Relaxed structures from a DFT study of AlMe2Cl adsorbed on amorphous SiO2 with 4.1 Si-CH3 per nm²

They can include metastable forms and reference structures, such as a clean host or a free molecule. Learned potentials proposed many of the starting structures, and made any amorphous part.

A slab (AlC8ClH30O54Si29), relaxed in r2SCAN+rVV10 with the first 34 atoms held:
123
Lattice="12.0481 0 0 -0.1842 12.0409 0 0 0 32" pbc="T T F"
H 6.495 8.504 5
H 1.397 2.37 5.221
H 5.891 4.253 5.189
H 11.44 11.547 5.236
O 0.269 11.591 5.618
O 0.771 2.226 5.933
O 8.161 3.645 6.092
H 10.633 4.226 6.212
Si 6.606 3.958 6.436
Si 6.571 8.685 6.449
Si 0.771 0.764 6.654
O 7.192 10.182 6.744
H 2.94 4.14 6.884
Si 9.444 3.98 7.027
O 5.941 2.668 7.147
O 7.549 7.546 7.092
O 5.076 8.57 7.086
O 2.237 0.405 7.21
O 6.488 5.182 7.481
O 9.145 0.083 7.704
O 11.695 0.874 7.784
O 9.067 5.368 7.81
O 3.884 10.753 7.875
O 9.703 2.679 7.951
Si 7.654 6.183 7.968
Si 7.948 10.878 8
Si 3.326 0.06 8.346
Si 10.2 1.178 8.301
Si 4.285 9.267 8.312
O 8.806 9.659 8.647
O 2.967 8.441 8.835
O 6.863 11.426 9.101
O 5.329 9.28 9.562
O 2.308 11.819 9.685
Si 2.992 4.306 8.335
O 2.991 5.901 8.479
O 4.47 1.163 8.66
Si 5.355 2.52 8.665
O 4.359 3.742 8.984
O 1.77 3.636 9.17
O 7.348 6.453 9.531
Si 2.85 7.03 9.595
O 6.513 2.632 9.808
O 10.331 1.083 9.902
Si 9.233 9.496 10.203
O 1.425 6.816 10.342
O 10.705 10.078 10.442
O 11.709 3.263 10.595
O 4.151 7.03 10.581
Si 1.279 3.345 10.689
O 9.065 7.983 10.713
Si 7.093 11.448 10.712
O 9.013 3.133 10.819
Si 10.435 2.327 10.942
Si 5.007 8.383 10.909
Si 7.561 2.414 11.029
Si 7.736 7.083 10.966
Si 2.04 0.332 11.13
O 7.885 0.839 11.074
O 8.203 10.36 11.088
O 1.985 1.962 11.209
O 0.37 11.85 11.401
O 6.446 7.95 11.506
O 1.663 4.598 11.682
Si 1.181 6.16 11.815
Si 11.454 10.618 11.769
O 5.874 11.178 11.75
O 4.022 9.243 11.869
O 8.1 5.996 12.079
O 0.312 9.349 12.201
O 2.86 11.689 12.221
O 10.722 1.764 12.414
O 7.042 2.75 12.531
O 11.741 6.205 12.466
O 1.972 7.218 12.788
Si 3.39 10.314 12.889
O 10.409 11.202 12.877
H 10.411 4.301 13.204
H 8.919 3.45 13.313
Si 1.165 8.55 13.323
Si 6.038 11.193 13.404
Si 10.288 0.659 13.522
Si 8.588 5.847 13.642
H 8.32 10.288 13.607
H 7.077 9.053 13.664
O 8.714 0.96 13.82
C 9.484 4.24 13.776
O 2.271 9.612 13.817
O 6.168 0.685 13.855
Si 7.317 1.822 13.887
Si 11.345 6.646 14.032
O 9.755 6.959 14.015
C 7.336 10.057 14.005
O 4.563 10.653 13.989
O 0.092 8.04 14.408
H 6.304 5.462 14.451
H 6.775 7.15 14.64
C 7.127 6.12 14.733
H 9.73 3.963 14.799
H 0.285 0.755 14.872
H -0.046 4.389 14.877
C 11.262 0.846 15.062
H 7.369 10.069 15.094
H 2.774 0.459 15.348
C -0.072 5.41 15.255
H 4.383 8.01 15.36
H 11.079 1.817 15.525
C 7.078 2.733 15.457
H 6.081 3.177 15.465
H 0.946 5.697 15.526
H 7.803 3.509 15.681
H 10.991 0.075 15.786
H 7.359 5.95 15.786
Al 4.072 10.496 15.972
H 1.593 11.205 16.018
C 2.553 11.717 16.116
H 11.384 5.422 16.172
C 3.978 8.556 16.219
H 7.1 1.985 16.253
H 2.942 8.222 16.341
Cl 5.842 11.359 16.883
H 2.74 0.192 17.08
H 4.533 8.22 17.099

A slab (AlC8ClH30O54Si29), relaxed in r2SCAN+rVV10 with the first 34 atoms held:
123
Lattice="12.0481 0 0 -0.1842 12.0409 0 0 0 32" pbc="T T F"
H 6.495 8.504 5
H 1.397 2.37 5.221
H 5.891 4.253 5.189
H 11.44 11.547 5.236
O 0.269 11.591 5.618
O 0.771 2.226 5.933
O 8.161 3.645 6.092
H 10.633 4.226 6.212
Si 6.606 3.958 6.436
Si 6.571 8.685 6.449
Si 0.771 0.764 6.654
O 7.192 10.182 6.744
H 2.94 4.14 6.884
Si 9.444 3.98 7.027
O 5.941 2.668 7.147
O 7.549 7.546 7.092
O 5.076 8.57 7.086
O 2.237 0.405 7.21
O 6.488 5.182 7.481
O 9.145 0.083 7.704
O 11.695 0.874 7.784
O 9.067 5.368 7.81
O 3.884 10.753 7.875
O 9.703 2.679 7.951
Si 7.654 6.183 7.968
Si 7.948 10.878 8
Si 3.326 0.06 8.346
Si 10.2 1.178 8.301
Si 4.285 9.267 8.312
O 8.806 9.659 8.647
O 2.967 8.441 8.835
O 6.863 11.426 9.101
O 5.329 9.28 9.562
O 2.308 11.819 9.685
Si 2.992 4.306 8.335
O 2.992 5.901 8.48
O 4.47 1.163 8.661
Si 5.355 2.52 8.665
O 4.359 3.741 8.984
O 1.77 3.636 9.169
O 7.348 6.454 9.53
Si 2.85 7.03 9.595
O 6.513 2.633 9.807
O 10.33 1.082 9.903
Si 9.233 9.496 10.202
O 1.425 6.816 10.341
O 10.706 10.078 10.438
O 11.71 3.261 10.595
O 4.151 7.032 10.582
Si 1.28 3.345 10.69
O 9.065 7.983 10.713
Si 7.094 11.449 10.711
O 9.015 3.133 10.818
Si 10.437 2.326 10.943
Si 5.008 8.384 10.91
Si 7.562 2.416 11.028
Si 7.736 7.083 10.966
Si 2.041 0.332 11.13
O 7.884 0.841 11.074
O 8.205 10.361 11.088
O 1.987 1.962 11.209
O 0.369 11.853 11.399
O 6.447 7.95 11.506
O 1.662 4.599 11.681
O 5.875 11.176 11.75
Si 1.178 6.16 11.813
Si 11.454 10.62 11.764
O 4.023 9.243 11.872
O 8.101 5.993 12.075
O 0.315 9.352 12.195
O 2.858 11.687 12.223
O 10.723 1.763 12.415
O 7.044 2.754 12.531
O 11.736 6.207 12.461
O 1.968 7.217 12.788
Si 3.389 10.314 12.891
O 10.407 11.2 12.872
H 10.41 4.303 13.207
H 8.924 3.444 13.313
Si 1.161 8.551 13.319
Si 6.038 11.196 13.403
Si 10.287 0.656 13.521
Si 8.584 5.843 13.64
H 8.318 10.285 13.613
H 7.07 9.054 13.677
O 6.168 0.69 13.848
O 8.714 0.961 13.82
C 9.483 4.238 13.777
O 2.271 9.608 13.817
Si 7.318 1.825 13.886
Si 11.342 6.647 14.027
O 9.75 6.954 14.017
C 7.333 10.06 14.011
O 4.562 10.657 13.99
O 0.084 8.044 14.401
H 6.302 5.446 14.452
H 6.751 7.141 14.61
C 7.118 6.119 14.723
H 9.728 3.963 14.8
H 0.284 0.723 14.875
H 11.972 4.387 14.892
C 11.262 0.83 15.062
H 7.365 10.077 15.1
C -0.063 5.415 15.247
H 4.026 7.951 15.243
H 2.694 0.32 15.452
H 11.092 1.803 15.528
C 7.077 2.735 15.456
H 6.074 3.166 15.467
H 0.972 5.683 15.474
H 7.792 3.521 15.673
H 10.978 0.061 15.784
H 7.348 5.972 15.78
Al 4.12 10.436 15.976
H 1.596 10.994 16.094
H 11.429 5.463 16.186
C 4.203 8.491 16.18
C 2.53 11.552 16.191
H 7.112 1.99 16.255
H 5.172 8.163 16.565
H 3.447 8.136 16.889
Cl 5.837 11.406 16.884
H 2.528 12.034 17.173

A slab (AlC8ClH30O54Si29), relaxed in r2SCAN+rVV10 with the first 34 atoms held:
123
Lattice="12.0481 0 0 -0.1842 12.0409 0 0 0 32" pbc="T T F"
H 6.495 8.504 5
H 1.397 2.37 5.221
H 5.891 4.253 5.189
H 11.44 11.547 5.236
O 0.269 11.591 5.618
O 0.771 2.226 5.933
O 8.161 3.645 6.092
H 10.633 4.226 6.212
Si 6.606 3.958 6.436
Si 6.571 8.685 6.449
Si 0.771 0.764 6.654
O 7.192 10.182 6.744
H 2.94 4.14 6.884
Si 9.444 3.98 7.027
O 5.941 2.668 7.147
O 7.549 7.546 7.092
O 5.076 8.57 7.086
O 2.237 0.405 7.21
O 6.488 5.182 7.481
O 9.145 0.083 7.704
O 11.695 0.874 7.784
O 9.067 5.368 7.81
O 3.884 10.753 7.875
O 9.703 2.679 7.951
Si 7.654 6.183 7.968
Si 7.948 10.878 8
Si 3.326 0.06 8.346
Si 10.2 1.178 8.301
Si 4.285 9.267 8.312
O 8.806 9.659 8.647
O 2.967 8.441 8.835
O 6.863 11.426 9.101
O 5.329 9.28 9.562
O 2.308 11.819 9.685
Si 2.992 4.306 8.335
O 2.991 5.901 8.479
O 4.469 1.163 8.66
Si 5.355 2.52 8.665
O 4.359 3.742 8.984
O 1.77 3.635 9.169
O 7.348 6.452 9.531
Si 2.849 7.03 9.595
O 6.513 2.631 9.808
O 10.331 1.083 9.903
Si 9.232 9.495 10.203
O 1.424 6.816 10.341
O 10.705 10.077 10.443
O 11.709 3.263 10.594
O 4.15 7.03 10.581
Si 1.279 3.345 10.689
O 9.064 7.982 10.713
Si 7.093 11.449 10.711
O 9.013 3.134 10.819
Si 10.436 2.327 10.942
Si 5.006 8.383 10.909
Si 7.561 2.414 11.029
Si 7.735 7.082 10.966
Si 2.039 0.332 11.13
O 7.886 0.84 11.074
O 8.203 10.36 11.088
O 1.985 1.962 11.209
O 0.368 11.851 11.399
O 6.445 7.949 11.505
O 1.663 4.598 11.68
O 5.873 11.18 11.749
Si 1.18 6.16 11.814
Si 11.454 10.618 11.768
O 4.021 9.243 11.868
O 8.099 5.997 12.081
O 0.313 9.351 12.203
O 2.857 11.688 12.222
O 10.723 1.765 12.414
O 7.041 2.75 12.531
O 11.74 6.205 12.465
O 1.971 7.218 12.787
Si 3.389 10.314 12.889
O 10.408 11.203 12.876
H 10.406 4.302 13.207
H 8.915 3.451 13.315
Si 1.165 8.55 13.323
Si 6.039 11.193 13.403
Si 10.289 0.66 13.522
Si 8.586 5.849 13.645
H 7.088 9.055 13.632
H 8.324 10.299 13.618
O 8.715 0.963 13.822
C 9.48 4.24 13.778
O 2.273 9.61 13.818
O 6.17 0.685 13.855
Si 7.317 1.823 13.888
Si 11.345 6.645 14.031
O 9.755 6.958 14.017
C 7.336 10.053 13.998
O 4.563 10.654 13.988
O 0.092 8.039 14.408
H 6.297 5.481 14.452
H 6.786 7.163 14.648
C 7.127 6.129 14.736
H 9.726 3.962 14.801
H 0.286 0.744 14.874
H -0.054 4.386 14.879
C 11.264 0.844 15.061
H 7.354 10.041 15.087
C -0.071 5.408 15.252
H 4.393 8.002 15.323
H 2.775 0.439 15.367
H 11.089 1.819 15.522
C 7.073 2.736 15.456
H 6.075 3.179 15.46
H 0.951 5.69 15.515
H 7.796 3.512 15.681
H 10.985 0.078 15.788
H 7.358 5.954 15.788
Al 4.081 10.479 15.971
H 1.599 11.178 16.032
C 2.558 11.693 16.13
H 11.393 5.426 16.175
C 4.008 8.536 16.199
H 7.093 1.989 16.254
H 2.979 8.192 16.347
Cl 5.851 11.345 16.88
H 2.746 0.161 17.098
H 4.592 8.198 17.059

A slab (AlC8ClH30O54Si29), relaxed in r2SCAN+rVV10 with the first 34 atoms held:
123
Lattice="12.0481 0 0 -0.1842 12.0409 0 0 0 32" pbc="T T F"
H 6.495 8.504 5
H 1.397 2.37 5.221
H 5.891 4.253 5.189
H 11.44 11.547 5.236
O 0.269 11.591 5.618
O 0.771 2.226 5.933
O 8.161 3.645 6.092
H 10.633 4.226 6.212
Si 6.606 3.958 6.436
Si 6.571 8.685 6.449
Si 0.771 0.764 6.654
O 7.192 10.182 6.744
H 2.94 4.14 6.884
Si 9.444 3.98 7.027
O 5.941 2.668 7.147
O 7.549 7.546 7.092
O 5.076 8.57 7.086
O 2.237 0.405 7.21
O 6.488 5.182 7.481
O 9.145 0.083 7.704
O 11.695 0.874 7.784
O 9.067 5.368 7.81
O 3.884 10.753 7.875
O 9.703 2.679 7.951
Si 7.654 6.183 7.968
Si 7.948 10.878 8
Si 3.326 0.06 8.346
Si 10.2 1.178 8.301
Si 4.285 9.267 8.312
O 8.806 9.659 8.647
O 2.967 8.441 8.835
O 6.863 11.426 9.101
O 5.329 9.28 9.562
O 2.308 11.819 9.685
Si 2.997 4.307 8.335
O 3.003 5.901 8.482
O 4.471 1.162 8.66
Si 5.357 2.517 8.666
O 4.364 3.74 8.986
O 1.774 3.637 9.167
O 7.346 6.45 9.529
Si 2.849 7.031 9.596
O 6.514 2.622 9.812
O 10.337 1.087 9.901
Si 9.226 9.493 10.204
O 1.42 6.811 10.334
O 10.694 10.085 10.438
O 11.709 3.273 10.586
O 4.143 7.039 10.591
Si 1.279 3.348 10.685
O 9.066 7.978 10.71
Si 7.098 11.453 10.711
O 9.016 3.136 10.821
Si 10.441 2.332 10.938
Si 5.008 8.386 10.914
Si 7.569 2.407 11.028
Si 7.737 7.078 10.963
Si 2.037 0.333 11.128
O 7.913 0.836 11.065
O 8.186 10.345 11.093
O 1.978 1.962 11.206
O 0.37 11.843 11.399
O 6.448 7.947 11.5
O 1.665 4.598 11.679
Si 1.178 6.159 11.811
Si 11.454 10.611 11.764
O 5.876 11.225 11.759
O 4.046 9.262 11.881
O 8.101 5.989 12.073
O 0.302 9.335 12.189
O 2.86 11.697 12.22
O 10.738 1.767 12.408
O 7.046 2.725 12.535
O 11.739 6.2 12.464
O 1.97 7.219 12.779
Si 3.384 10.323 12.893
O 10.411 11.198 12.874
H 10.412 4.316 13.185
H 8.928 3.455 13.294
Si 1.162 8.548 13.315
Si 6.034 11.201 13.409
Si 10.316 0.658 13.516
H 7.096 9.059 13.519
Si 8.585 5.849 13.639
H 8.311 10.309 13.73
O 8.746 0.964 13.832
C 9.49 4.244 13.762
O 2.259 9.618 13.8
O 6.213 0.675 13.926
Si 7.351 1.824 13.9
Si 11.341 6.647 14.028
O 9.751 6.962 14.009
C 7.298 10.019 13.997
O 4.546 10.702 13.995
O 0.087 8.041 14.4
H 6.31 5.437 14.459
H 6.735 7.136 14.601
C 7.119 6.121 14.72
H 0.328 0.715 14.838
H 9.745 3.957 14.781
H -0.044 4.394 14.879
C 11.311 0.837 15.043
H 7.226 9.883 15.076
C -0.08 5.414 15.257
H 2.482 0.128 15.514
H 11.162 1.817 15.5
C 7.135 2.76 15.461
H 6.097 3.092 15.534
H 0.932 5.71 15.539
H 7.777 3.621 15.6
H 11.035 0.078 15.778
H 7.35 5.991 15.779
Al 4.21 10.549 15.988
Cl 4.382 8.4 16.122
H 11.366 5.42 16.168
H 1.61 10.679 16.163
C 2.453 11.366 16.245
H 7.31 2.059 16.28
H 6.691 11.399 16.512
H 5.622 0.539 16.885
C 5.668 11.511 16.874
H 2.403 11.84 17.231
H 5.674 11.183 17.92

A slab (AlC8ClH30O54Si29), relaxed in r2SCAN+rVV10 with the first 34 atoms held:
123
Lattice="12.0481 0 0 -0.1842 12.0409 0 0 0 32" pbc="T T F"
H 6.495 8.504 5
H 1.397 2.37 5.221
H 5.891 4.253 5.189
H 11.44 11.547 5.236
O 0.269 11.591 5.618
O 0.771 2.226 5.933
O 8.161 3.645 6.092
H 10.633 4.226 6.212
Si 6.606 3.958 6.436
Si 6.571 8.685 6.449
Si 0.771 0.764 6.654
O 7.192 10.182 6.744
H 2.94 4.14 6.884
Si 9.444 3.98 7.027
O 5.941 2.668 7.147
O 7.549 7.546 7.092
O 5.076 8.57 7.086
O 2.237 0.405 7.21
O 6.488 5.182 7.481
O 9.145 0.083 7.704
O 11.695 0.874 7.784
O 9.067 5.368 7.81
O 3.884 10.753 7.875
O 9.703 2.679 7.951
Si 7.654 6.183 7.968
Si 7.948 10.878 8
Si 3.326 0.06 8.346
Si 10.2 1.178 8.301
Si 4.285 9.267 8.312
O 8.806 9.659 8.647
O 2.967 8.441 8.835
O 6.863 11.426 9.101
O 5.329 9.28 9.562
O 2.308 11.819 9.685
Si 2.992 4.306 8.335
O 2.991 5.901 8.479
O 4.469 1.163 8.66
Si 5.355 2.52 8.665
O 4.359 3.742 8.984
O 1.77 3.635 9.169
O 7.348 6.452 9.531
Si 2.849 7.03 9.595
O 6.513 2.631 9.808
O 10.331 1.083 9.903
Si 9.232 9.495 10.203
O 1.424 6.816 10.341
O 10.705 10.076 10.443
O 11.709 3.263 10.594
O 4.15 7.031 10.581
Si 1.279 3.345 10.689
O 9.064 7.982 10.713
Si 7.093 11.449 10.711
O 9.014 3.134 10.819
Si 10.436 2.327 10.942
Si 5.007 8.383 10.909
Si 7.561 2.414 11.029
Si 7.735 7.082 10.966
Si 2.039 0.332 11.13
O 7.886 0.839 11.074
O 8.203 10.359 11.088
O 1.985 1.961 11.209
O 0.369 11.85 11.399
O 6.445 7.949 11.505
O 1.664 4.598 11.68
O 5.873 11.18 11.749
Si 1.18 6.16 11.814
Si 11.454 10.618 11.768
O 4.021 9.244 11.868
O 8.099 5.997 12.081
O 0.312 9.35 12.203
O 2.858 11.688 12.222
O 10.723 1.765 12.414
O 7.042 2.75 12.531
O 11.741 6.204 12.465
O 1.972 7.218 12.787
Si 3.389 10.314 12.889
O 10.408 11.203 12.876
H 10.407 4.302 13.206
H 8.915 3.451 13.314
Si 1.165 8.55 13.322
Si 6.039 11.193 13.403
Si 10.289 0.659 13.522
Si 8.587 5.849 13.645
H 7.087 9.055 13.632
H 8.324 10.297 13.617
O 8.716 0.963 13.823
C 9.48 4.24 13.778
O 2.273 9.61 13.818
O 6.171 0.685 13.856
Si 7.318 1.823 13.888
Si 11.346 6.645 14.031
O 9.756 6.958 14.017
C 7.336 10.053 13.998
O 4.563 10.655 13.988
O 0.093 8.038 14.408
H 6.297 5.481 14.453
C 7.128 6.129 14.737
H 6.788 7.162 14.651
H 9.726 3.962 14.801
H 0.289 0.739 14.872
H -0.053 4.385 14.877
C 11.266 0.842 15.06
H 7.355 10.041 15.087
C -0.071 5.407 15.252
H 4.397 7.999 15.302
H 2.775 0.431 15.384
H 11.095 1.818 15.52
C 7.074 2.735 15.457
H 6.077 3.179 15.46
H 0.951 5.689 15.516
H 7.798 3.511 15.682
H 10.986 0.077 15.788
H 7.36 5.951 15.789
Al 4.085 10.471 15.97
H 1.6 11.162 16.035
C 2.558 11.678 16.139
H 11.392 5.424 16.174
C 4.021 8.526 16.186
H 7.093 1.989 16.254
H 2.995 8.177 16.344
Cl 5.852 11.341 16.881
H 4.616 8.183 17.036
H 2.744 0.137 17.112
